Relaxed structures from a DFT study of the fcc Al(111) / CsCl-type RhAl(110) junction

They can include metastable forms and reference structures, such as a clean host or a free molecule. Learned potentials proposed many of the starting structures, and made any amorphous part.

One of the parted halves (35 Al and 35 Rh atoms), relaxed in r2SCAN with the first 28 atoms held:
70
Lattice="7.3846 0 0 2.5505 12.0286 0 0 0 33" pbc="T T F"
Rh 1.095 0.58 24.273
Al 6.025 1.439 24.273
Rh 3.57 2.298 24.273
Al 1.114 3.157 24.273
Rh 6.044 4.016 24.273
Al 3.589 4.875 24.273
Rh 8.518 5.735 24.273
Al 6.063 6.594 24.273
Rh 3.608 7.453 24.273
Al 8.537 8.312 24.273
Rh 6.082 9.171 24.273
Al 3.627 10.031 24.273
Rh 8.556 10.89 24.273
Al 6.101 11.749 24.273
Rh 4.788 0.58 26.37
Al 2.333 1.439 26.37
Rh 7.262 2.298 26.37
Al 4.807 3.157 26.37
Rh 2.352 4.016 26.37
Al 7.281 4.875 26.37
Rh 4.826 5.735 26.37
Al 2.371 6.594 26.37
Rh 7.3 7.453 26.37
Al 4.845 8.312 26.37
Rh 2.39 9.171 26.37
Al 7.319 10.031 26.37
Rh 4.864 10.89 26.37
Al 9.793 11.749 26.37
Al 2.333 1.438 17.927
Al 4.807 3.156 17.927
Al 7.282 4.875 17.927
Al 2.371 6.593 17.927
Al 4.845 8.312 17.927
Al 7.32 10.03 17.927
Al 9.794 11.748 17.927
Rh 4.788 0.579 18.08
Rh 7.263 2.297 18.08
Rh 2.352 4.016 18.08
Rh 4.827 5.734 18.08
Rh 7.301 7.453 18.08
Rh 2.39 9.171 18.08
Rh 4.864 10.889 18.08
Rh 1.096 0.579 20.125
Al 6.025 1.438 20.062
Rh 3.57 2.297 20.125
Al 1.115 3.157 20.062
Rh 6.045 4.016 20.126
Al 3.589 4.875 20.062
Rh 8.519 5.734 20.126
Al 6.064 6.593 20.062
Rh 3.608 7.453 20.126
Al 8.538 8.312 20.062
Rh 6.082 9.171 20.125
Al 3.627 10.03 20.062
Rh 8.557 10.889 20.126
Al 6.101 11.748 20.062
Rh 4.788 0.579 22.189
Al 2.333 1.438 22.182
Rh 7.262 2.298 22.189
Al 4.807 3.157 22.182
Rh 2.352 4.016 22.189
Al 7.281 4.875 22.182
Rh 4.826 5.734 22.189
Al 2.371 6.594 22.182
Rh 7.301 7.453 22.189
Al 4.845 8.312 22.182
Rh 2.39 9.171 22.189
Al 7.319 10.03 22.182
Rh 4.864 10.889 22.189
Al 9.794 11.749 22.182
